Relaxed surfaces of NOTi4 (P2/m)

Miller indices refer to the conventional cell with roughly a = 5.1 Å, b = 3.0 Å, c = 4.8 Å, beta = 90.2°. A slab's termination, or an adsorbate's site, needn't be the most stable one. Unless it was free, the lattice is the bulk crystal's, which may come from another functional.

A (10-1) slab (5 N, 5 O and 20 Ti atoms), relaxed in r2SCAN:
30
Lattice="2.9842 0 0 0 7.0369 0 0 0 31.4383" pbc="T T F"
Ti 1.492 3.894 7.474
O 1.492 0.287 8.658
Ti 0 1.742 8.653
N 0 3.802 8.78
Ti 0 5.904 8.895
Ti 1.492 3.737 10.185
Ti 1.492 0.593 10.812
Ti 0 5.467 12.069
N 0 0.467 12.226
O 1.492 3.996 12.243
Ti 0 2.518 12.428
Ti 1.492 0.353 13.643
Ti 1.492 4.318 14.312
Ti 0 2.143 15.523
O 1.492 0.672 15.719
N 0 4.19 15.719
Ti 0 6.237 15.916
Ti 1.492 4.062 17.126
Ti 1.492 0.99 17.795
Ti 0 5.862 19.011
N 0 0.876 19.213
O 1.492 4.384 19.195
Ti 0 2.913 19.369
Ti 1.492 0.75 20.626
Ti 1.492 4.643 21.253
Ti 0 2.476 22.543
N 0 4.578 22.658
O 1.492 1.056 22.78
Ti 0 6.638 22.786
Ti 1.492 4.486 23.964

A (001) slab (6 N, 6 O and 24 Ti atoms), relaxed in r2SCAN:
36
Lattice="5.9685 0 0 2.9842 5.1102 0 0 0 29.0754" pbc="T T F"
O 4.476 2.585 7.526
Ti 3.059 3.539 8.383
Ti 5.894 3.539 8.383
Ti 4.476 0.938 8.576
Ti 1.492 0.957 8.755
N 2.991 0.05 9.727
N 5.962 0.05 9.727
Ti 4.476 4.266 10.84
Ti 7.461 4.277 10.794
Ti 2.991 1.668 11.006
Ti 5.962 1.668 11.006
O 4.476 2.628 12.136
O 7.461 2.626 12.124
Ti 2.981 3.57 13.279
Ti 5.972 3.57 13.279
Ti 1.492 0.97 13.431
Ti 4.476 0.97 13.43
N 2.985 0.086 14.538
N 5.968 0.086 14.538
Ti 4.476 4.313 15.644
Ti 7.461 4.313 15.645
Ti 2.988 1.713 15.796
Ti 5.965 1.713 15.796
O 7.461 2.654 16.94
O 4.476 2.656 16.951
Ti 2.978 3.615 18.069
Ti 5.975 3.615 18.069
Ti 1.492 1.017 18.235
Ti 4.476 1.005 18.281
N 2.991 0.122 19.348
N 5.962 0.122 19.348
Ti 4.476 4.326 20.321
Ti 7.461 4.345 20.499
Ti 2.909 1.744 20.692
Ti 6.043 1.744 20.692
O 7.461 2.698 21.55

A (20-1) slab (10 N, 10 O and 40 Ti atoms), relaxed in r2SCAN:
60
Lattice="2.9842 0 0 0 21.8036 0 0 0 25.9306" pbc="T T F"
O 1.492 3.428 8.184
N 0 0.164 8.343
Ti 0 2.036 8.278
Ti 1.492 17.98 8.347
Ti 1.492 7.369 8.417
O 1.492 14.009 8.365
Ti 0 12.592 8.487
Ti 1.492 20.809 8.581
Ti 0 4.845 8.669
Ti 0 15.451 8.743
Ti 1.492 10.215 8.778
N 0 17.351 9.537
N 0 6.69 9.578
Ti 1.492 3.125 10.462
Ti 0 19.218 10.488
Ti 0 8.515 10.612
Ti 1.492 13.871 10.634
O 1.492 20.803 10.594
Ti 0 0.601 10.695
O 1.492 9.974 10.844
Ti 1.492 6.064 10.882
Ti 1.492 16.809 10.875
Ti 0 11.421 11.058
N 0 2.43 11.706
N 0 13.277 11.952
Ti 0 4.272 12.697
Ti 1.492 20.659 12.677
Ti 0 15.16 12.802
Ti 1.492 9.734 12.947
Ti 1.492 1.807 12.984
O 1.492 5.77 12.965
O 1.492 16.672 12.965
Ti 0 18.184 13.129
Ti 0 7.268 13.233
Ti 1.492 12.685 13.254
N 0 20.067 13.979
N 0 9.111 14.224
Ti 0 0.119 14.873
Ti 1.492 5.476 15.048
O 1.492 1.567 15.087
Ti 1.492 16.535 15.055
Ti 0 10.939 15.236
Ti 0 3.025 15.318
O 1.492 12.541 15.336
Ti 1.492 19.474 15.297
Ti 0 14.127 15.443
Ti 1.492 8.415 15.469
N 0 4.851 16.352
N 0 15.994 16.394
Ti 1.492 1.326 17.153
Ti 0 17.893 17.188
Ti 0 6.695 17.261
Ti 1.492 12.535 17.35
Ti 0 20.752 17.444
Ti 1.492 4.171 17.514
N 0 11.376 17.587
Ti 1.492 15.364 17.584
O 1.492 19.335 17.566
O 1.492 8.113 17.746
Ti 0 9.505 17.653

A (101) slab (4 N, 4 O and 16 Ti atoms), relaxed in r2SCAN with the first 10 atoms held:
24
Lattice="2.9842 0 0 0 6.9739 0 0 0 27.4848" pbc="T T F"
Ti 0 6.178 11.411
Ti 1.492 1.411 12.671
N 0 2.809 12.892
O 1.492 6.296 12.892
Ti 1.492 4.208 13.112
Ti 0 6.415 14.372
Ti 0 2.465 14.922
Ti 1.492 4.672 16.182
O 1.492 2.583 16.403
N 0 6.07 16.403
Ti 0 6.838 7.47
Ti 0 2.802 7.952
Ti 1.492 5.114 9.153
O 1.492 3.045 9.311
N 0 6.52 9.421
Ti 1.492 0.955 9.641
Ti 0 3.153 10.837
Ti 1.492 0.493 16.627
Ti 0 2.707 17.88
Ti 0 5.759 18.453
Ti 1.492 0.919 19.643
Ti 1.492 3.727 19.945
O 1.492 5.752 19.865
N 0 2.257 20.029

A (201) slab (10 N, 10 O and 40 Ti atoms), relaxed in r2SCAN:
60
Lattice="5.9685 0 0 0 10.8205 0 0 0 26.015" pbc="T T F"
O 1.492 0.895 7.709
N 2.987 8.556 8.349
N 5.966 8.556 8.349
Ti 1.492 9.882 8.317
Ti 3.002 4.571 8.378
Ti 5.951 4.571 8.378
Ti 4.476 9.886 8.414
Ti 0.011 1.723 8.619
Ti 2.973 1.723 8.619
Ti 4.476 7.125 8.726
Ti 1.492 7.143 8.755
O 1.492 5.218 9.582
O 4.476 5.222 9.599
Ti 1.492 3.283 10.513
Ti 4.476 3.289 10.549
Ti 2.986 8.752 10.535
Ti 5.966 8.752 10.535
N 2.99 1.866 10.698
N 5.962 1.866 10.698
Ti 4.476 0.457 10.903
Ti 1.492 0.471 10.964
Ti 0.001 5.788 10.954
Ti 2.983 5.788 10.954
O 1.492 9.39 11.875
O 4.476 9.386 11.89
Ti 2.985 2.134 12.77
Ti 5.968 2.134 12.77
Ti 1.492 7.485 12.789
Ti 4.476 7.482 12.795
N 0 6.075 13.007
N 2.984 6.075 13.007
Ti 1.492 4.669 13.22
Ti 4.476 4.666 13.226
Ti 0.001 10.017 13.245
Ti 2.983 10.017 13.245
O 1.492 2.765 14.125
O 4.476 2.761 14.14
Ti 1.492 0.873 15.112
Ti 4.476 0.859 15.051
Ti 2.986 6.363 15.061
Ti 5.967 6.363 15.061
N 0.006 10.285 15.317
N 2.978 10.285 15.317
Ti 0.002 3.398 15.48
Ti 2.982 3.398 15.48
Ti 1.492 8.862 15.466
Ti 4.476 8.868 15.502
O 1.492 6.929 16.416
O 4.476 6.932 16.433
Ti 1.492 5.025 17.289
Ti 4.476 5.008 17.26
Ti 2.995 10.427 17.396
Ti 5.958 10.427 17.396
Ti 1.492 2.265 17.601
Ti 0.017 7.58 17.637
Ti 2.967 7.58 17.637
Ti 4.476 2.269 17.698
N 0.002 3.595 17.666
N 2.982 3.595 17.666
O 4.476 0.435 18.306

A (11-1) slab (5 N, 5 O and 20 Ti atoms), relaxed in r2SCAN with the first 12 atoms held:
30
Lattice="5.6452 0 0 -1.5385 5.7142 0 0 0 25.1088" pbc="T T F"
O -0.313 4.558 10.963
Ti 4.224 1.182 11.881
Ti 3.554 4.026 11.957
N 2.49 2.268 12.096
Ti 1.426 0.51 12.234
Ti 0.756 3.353 12.311
O 3.755 5.692 13.228
Ti 2.646 2.316 14.146
Ti 1.977 5.159 14.222
N 0.913 3.401 14.361
Ti -0.151 1.643 14.5
Ti -0.821 4.487 14.576
N -1.508 5.713 7.398
Ti 0.209 4.643 7.466
Ti 1.052 1.751 7.561
Ti 3.922 1.035 7.803
Ti 3.064 4.004 7.815
O 1.27 3.427 8.705
Ti 0.161 0.029 9.617
Ti -0.516 2.885 9.69
N 4.064 1.139 9.826
Ti 2.329 2.212 10.032
Ti 1.471 5.097 9.965
O 3.683 1.108 15.491
Ti 1.892 0.567 16.461
Ti 1.046 3.418 16.451
Ti 3.257 5.557 16.632
Ti 3.882 2.735 16.735
N -0.702 4.487 16.771
O 2.189 2.237 17.489

A (011) slab (5 N, 5 O and 20 Ti atoms), relaxed in r2SCAN:
30
Lattice="5.1102 0 0 -0.0432 5.6451 0 0 0 26.1804" pbc="T T F"
Ti 3.443 2.558 7.637
Ti 4.11 5.446 7.581
N 0.015 1.508 7.951
O 2.456 4.338 7.961
Ti 1.673 0.541 8.664
Ti 0.811 3.309 8.666
Ti 4.247 1.372 9.936
Ti 3.461 4.19 9.935
O 2.544 0.33 10.567
N 0.009 3.148 10.557
Ti 1.66 2.124 11.195
Ti 0.851 4.9 11.224
Ti 4.251 2.979 12.418
Ti 3.506 0.132 12.452
O 2.577 1.91 13.09
N 0 4.733 13.09
Ti 1.647 3.689 13.729
Ti 0.902 0.842 13.762
Ti 3.494 1.696 14.986
Ti 4.259 4.566 14.956
N 0.035 0.672 15.623
O 2.61 3.491 15.613
Ti 0.906 2.449 16.245
Ti 1.649 5.276 16.246
Ti 4.342 0.511 17.514
Ti 3.481 3.279 17.516
N 0.028 2.312 18.23
O 2.654 5.127 18.22
Ti 1.711 1.262 18.543
Ti 1 4.019 18.6

A (111) slab (10 N, 10 O and 40 Ti atoms), relaxed in r2SCAN:
60
Lattice="5.9177 0 0 2.8333 10.861 0 0 0 26.0695" pbc="T T F"
N 0.063 0.064 7.655
Ti 5.81 1.825 8.333
O 1.387 3.279 8.282
O 5.833 8.706 8.305
Ti 7.342 7.282 8.406
Ti 2.884 1.888 8.489
Ti 4.41 7.22 8.473
Ti 2.841 4.769 8.741
Ti 4.291 10.116 8.656
Ti 7.267 10.237 8.653
Ti 5.886 4.764 8.755
N 4.406 1.189 9.616
N 2.872 6.615 9.618
Ti 5.854 8.547 10.548
Ti 4.43 3.006 10.63
Ti 1.51 3.126 10.581
Ti 2.856 8.458 10.584
O 4.308 9.97 10.741
O 5.829 4.536 10.783
Ti 2.942 0.601 10.935
Ti 4.284 5.949 10.941
Ti 7.301 6.029 10.917
Ti 5.866 0.542 10.969
N 2.922 2.42 11.917
N 7.264 7.864 11.883
Ti 4.343 9.765 12.832
Ti 2.916 4.223 12.906
Ti 5.913 4.344 12.88
Ti 7.268 9.652 12.876
O 5.885 0.316 13.035
O 4.343 5.747 13.035
Ti 4.343 1.728 13.237
Ti 1.418 1.841 13.193
Ti 2.774 7.149 13.189
Ti 5.77 7.27 13.164
N 1.423 3.629 14.187
N 5.765 9.073 14.152
Ti 2.911 0.031 15.135
Ti 5.905 0.09 15.1
Ti 4.403 5.544 15.128
Ti 7.303 5.464 15.153
O 4.378 1.524 15.329
O 2.858 6.957 15.287
Ti 4.256 8.488 15.44
Ti 2.833 2.946 15.522
Ti 5.831 3.036 15.486
Ti 7.176 8.368 15.489
N 5.814 4.878 16.452
N 4.28 10.304 16.453
Ti 2.801 6.729 17.315
Ti 5.845 6.724 17.328
Ti 1.42 1.256 17.416
Ti 4.395 1.377 17.413
Ti 4.276 4.273 17.596
Ti 5.802 9.605 17.58
Ti 1.344 4.211 17.663
Ti 2.876 9.668 17.736
O 2.854 2.787 17.764
O 7.3 8.214 17.787
N 5.79 0.569 18.414

A (101) slab (8 N, 8 O and 32 Ti atoms), relaxed in r2SCAN:
48
Lattice="2.9842 0 0 0 13.9478 0 0 0 29.2948" pbc="T T F"
Ti 0 0.084 7.537
Ti 0 2.799 8.015
Ti 1.492 5.236 9.17
N 0 6.715 9.241
Ti 1.492 12.052 9.168
O 1.492 3.13 9.375
O 1.492 10.056 9.399
N 0 13.481 9.433
Ti 1.492 8.02 9.637
Ti 1.492 0.966 9.726
Ti 0 10.148 10.843
Ti 0 3.238 10.863
Ti 0 6.193 11.369
Ti 0 13.124 11.432
Ti 1.492 8.394 12.635
Ti 1.492 1.423 12.669
N 0 2.827 12.894
O 1.492 6.305 12.868
N 0 9.788 12.883
O 1.492 13.269 12.91
Ti 1.492 4.23 13.132
Ti 1.492 11.176 13.121
Ti 0 6.434 14.363
Ti 0 13.405 14.386
Ti 0 2.445 14.932
Ti 0 9.422 14.909
Ti 1.492 4.65 16.163
Ti 1.492 11.652 16.173
O 1.492 2.575 16.427
N 0 6.052 16.401
O 1.492 9.558 16.385
N 0 13.04 16.411
Ti 1.492 7.457 16.626
Ti 1.492 0.486 16.659
Ti 0 2.686 17.926
Ti 0 9.703 17.863
Ti 0 5.641 18.432
Ti 0 12.679 18.452
Ti 1.492 7.914 19.569
Ti 1.492 0.86 19.658
O 1.492 5.75 19.919
N 0 9.346 19.862
O 1.492 12.772 19.896
N 0 2.165 20.054
Ti 1.492 3.644 20.125
Ti 1.492 10.775 20.127
Ti 0 6.081 21.28
Ti 0 8.796 21.758
